Relaxed surfaces of SrBe2N2 (I4/mcm)

Miller indices refer to the conventional cell with roughly a = 5.6 Å, c = 7.3 Å. A slab's termination, or an adsorbate's site, needn't be the most stable one. Unless it was free, the lattice is the bulk crystal's, which may come from another functional.

A (001) slab (24 Be, 24 N and 12 Sr atoms), relaxed in r2SCAN:
60
Lattice="7.9161 0 0 0 7.9161 0 0 0 26.7502" pbc="T T F"
Sr 0 0 7.968
Sr 3.958 0 7.968
N 5.937 0.702 9.246
N 1.979 7.214 9.246
Be 1.979 0.954 9.545
N 0.653 1.908 9.544
N 3.305 1.908 9.544
Be 4.916 2.094 9.492
Be 6.958 2.094 9.492
Be 1.979 2.998 9.482
Be 5.937 4.919 9.482
Be 0.958 5.822 9.492
Be 3 5.822 9.492
N 4.611 6.009 9.544
N 7.263 6.009 9.544
Be 5.937 6.962 9.545
N 5.937 3.321 9.819
N 1.979 4.595 9.819
Sr 0 3.958 11.392
Sr 3.958 3.958 11.392
Sr 0 0 11.556
Sr 3.958 0 11.556
N 1.979 0.652 13.256
N 5.937 7.264 13.256
Be 5.937 0.973 13.383
Be 0.973 1.979 13.375
Be 2.985 1.979 13.375
N 4.606 1.979 13.375
N 7.268 1.979 13.375
Be 5.937 2.985 13.367
Be 1.979 4.931 13.367
N 0.648 5.937 13.375
N 3.31 5.937 13.375
Be 4.931 5.937 13.375
Be 6.943 5.937 13.375
Be 1.979 6.943 13.383
N 1.979 3.306 13.494
N 5.937 4.611 13.494
Sr 0 3.958 15.194
Sr 3.958 3.958 15.194
Sr 0 0 15.358
Sr 3.958 0 15.358
N 5.937 0.637 16.931
N 1.979 7.279 16.931
N 0.653 2.051 17.207
N 3.305 2.051 17.207
Be 1.979 3.004 17.205
Be 5.937 4.912 17.205
N 4.611 5.866 17.207
N 7.263 5.866 17.207
Be 1.979 0.96 17.268
Be 4.916 1.864 17.258
Be 6.958 1.864 17.258
Be 0.958 6.052 17.258
Be 3 6.052 17.258
Be 5.937 6.956 17.268
N 5.937 3.256 17.504
N 1.979 4.66 17.504
Sr 0 3.958 18.782
Sr 3.958 3.958 18.782

A (103) slab (20 Be, 20 N and 10 Sr atoms), relaxed in r2SCAN:
50
Lattice="5.5976 0 0 2.7988 9.2094 0 0 0 26.3132" pbc="T T F"
Be 2.277 5.488 7.775
Be 4.837 4.718 8.137
N 3.703 5.878 8.096
Sr 5.653 0.928 8.151
N 6.494 5.033 8.275
N 4.714 3.155 8.823
Be 6.356 3.497 8.803
Sr 5.514 7.245 9.118
Be 3.467 2.207 9.198
N 1.84 2.399 9.382
N 3.749 0.576 9.78
Be 2.123 0.862 9.948
Sr 2.838 4.837 10.311
N 3.731 9.045 10.39
Be 7.663 8.801 10.473
Be 3.498 7.561 11.147
N 7.451 7.386 11.304
Sr 5.605 2.357 11.4
N 4.658 6.534 11.659
Be 6.312 6.322 11.752
Be 4.891 5.034 12.353
N 6.537 4.828 12.462
Sr 5.6 8.97 12.587
N 3.742 3.982 12.817
Be 2.086 3.765 12.887
Be 3.511 2.452 13.427
N 1.855 2.235 13.497
Sr 2.796 6.457 13.726
N 4.658 1.39 13.852
Be 0.707 1.183 13.961
Be 7.681 9.105 14.561
N 3.739 8.892 14.654
Sr 5.59 3.86 14.913
N 6.543 8.041 15.009
Be 4.898 7.866 15.166
Be 6.331 6.625 15.84
N 4.666 6.382 15.923
Sr 2.759 1.38 16.002
Be 3.475 5.355 16.365
N 1.848 5.641 16.534
N 3.757 3.818 16.931
Be 2.131 4.01 17.115
Sr 2.882 8.182 17.196
Be 4.839 2.721 17.51
N 6.481 3.063 17.49
N 4.701 1.184 18.038
N 1.895 0.339 18.217
Be 0.76 1.499 18.176
Sr 5.543 5.289 18.162
Be 3.321 0.729 18.538

A (101) slab (12 Be, 12 N and 6 Sr atoms), relaxed in r2SCAN:
30
Lattice="5.4754 0 0 2.6142 4.811 0 0 0 27.756" pbc="T T F"
N 4.953 1.907 8.024
Be 4.286 3.234 7.978
Sr 6.856 4.296 8.186
N 3.974 4.575 8.642
Be 0.783 1.326 8.733
Be 2.172 0.479 9.943
N 1.537 1.983 10.084
Sr 4.216 2.461 10.564
N 5.979 4.637 10.834
Be 6.965 3.304 11.002
Be 4.286 0.11 12.203
N 2.392 3.589 12.39
Sr 1.558 0.935 12.745
N 4.272 1.448 13.135
Be 3.562 2.952 13.314
Be 5.021 2.153 14.442
N 4.311 3.657 14.622
Sr 7.026 4.17 15.011
N 6.192 1.516 15.366
Be 1.683 0.183 15.553
Be 1.618 1.801 16.754
N 2.604 0.468 16.922
Sr 4.368 2.644 17.192
N 7.046 3.122 17.672
Be 6.412 4.626 17.813
Be 2.325 3.779 19.023
N 4.61 0.529 19.114
Sr 1.727 0.809 19.57
N 3.631 3.197 19.732
Be 4.298 1.871 19.778

A (001) slab (40 Be, 40 N and 20 Sr atoms), relaxed in r2SCAN with the first 24 atoms held:
100
Lattice="7.9161 0 0 0 7.9161 0 0 0 34.3169" pbc="T T F"
Sr 0 0 15.267
Sr 3.958 0 15.267
Sr 0 3.958 15.267
Sr 3.958 3.958 15.267
N 5.937 0.649 17.158
Be 1.979 0.973 17.158
N 0.649 1.979 17.158
N 3.309 1.979 17.158
Be 4.931 1.979 17.158
Be 6.944 1.979 17.158
Be 1.979 2.985 17.158
N 5.937 3.309 17.158
N 1.979 4.607 17.158
Be 5.937 4.931 17.158
Be 0.973 5.937 17.158
Be 2.985 5.937 17.158
N 4.607 5.937 17.158
N 7.267 5.937 17.158
Be 5.937 6.944 17.158
N 1.979 7.267 17.158
Sr 0 0 19.05
Sr 3.958 0 19.05
Sr 0 3.958 19.05
Sr 3.958 3.958 19.05
Sr 0 0 7.974
Sr 3.958 0 7.974
N 5.937 0.7 9.259
N 1.979 7.216 9.259
Be 1.979 0.954 9.547
N 0.653 1.904 9.549
N 3.305 1.904 9.549
Be 4.916 2.097 9.495
Be 6.958 2.097 9.495
Be 1.979 2.997 9.487
Be 5.937 4.919 9.487
Be 0.958 5.819 9.495
Be 3 5.819 9.495
N 4.611 6.012 9.549
N 7.263 6.012 9.549
Be 5.937 6.962 9.547
N 5.937 3.322 9.812
N 1.979 4.594 9.812
Sr 0 3.958 11.408
Sr 3.958 3.958 11.408
Sr 0 0 11.545
Sr 3.958 0 11.545
N 1.979 0.649 13.305
N 5.937 7.267 13.305
Be 5.937 0.978 13.369
Be 0.973 1.994 13.372
Be 2.985 1.994 13.372
N 4.607 1.969 13.377
N 7.267 1.969 13.377
Be 5.937 2.988 13.373
N 1.979 3.306 13.434
N 5.937 4.61 13.434
Be 1.979 4.928 13.373
N 0.649 5.947 13.377
N 3.309 5.947 13.377
Be 4.931 5.922 13.372
Be 6.943 5.922 13.372
Be 1.979 6.938 13.369
N 1.979 0.652 20.883
Be 5.937 0.97 20.944
Be 0.973 1.964 20.945
Be 2.985 1.964 20.945
N 4.607 1.989 20.94
N 7.267 1.989 20.94
Be 5.937 2.98 20.948
Be 1.979 4.936 20.948
N 0.649 5.927 20.94
N 3.309 5.927 20.94
Be 4.931 5.952 20.945
Be 6.943 5.952 20.945
Be 1.979 6.946 20.944
N 5.937 7.264 20.883
N 1.979 3.309 21.012
N 5.937 4.607 21.012
Sr 0 3.958 22.771
Sr 3.958 3.958 22.771
Sr 0 0 22.909
Sr 3.958 0 22.909
N 5.937 0.636 24.505
N 1.979 7.28 24.505
Be 1.979 0.961 24.83
Be 4.916 1.861 24.822
Be 6.958 1.861 24.822
N 0.653 2.054 24.768
N 3.305 2.054 24.768
Be 1.979 3.004 24.77
Be 5.937 4.912 24.77
N 4.611 5.862 24.768
N 7.263 5.862 24.768
Be 0.958 6.055 24.822
Be 3 6.055 24.822
Be 5.937 6.955 24.83
N 5.937 3.258 25.058
N 1.979 4.658 25.058
Sr 0 3.958 26.343
Sr 3.958 3.958 26.343
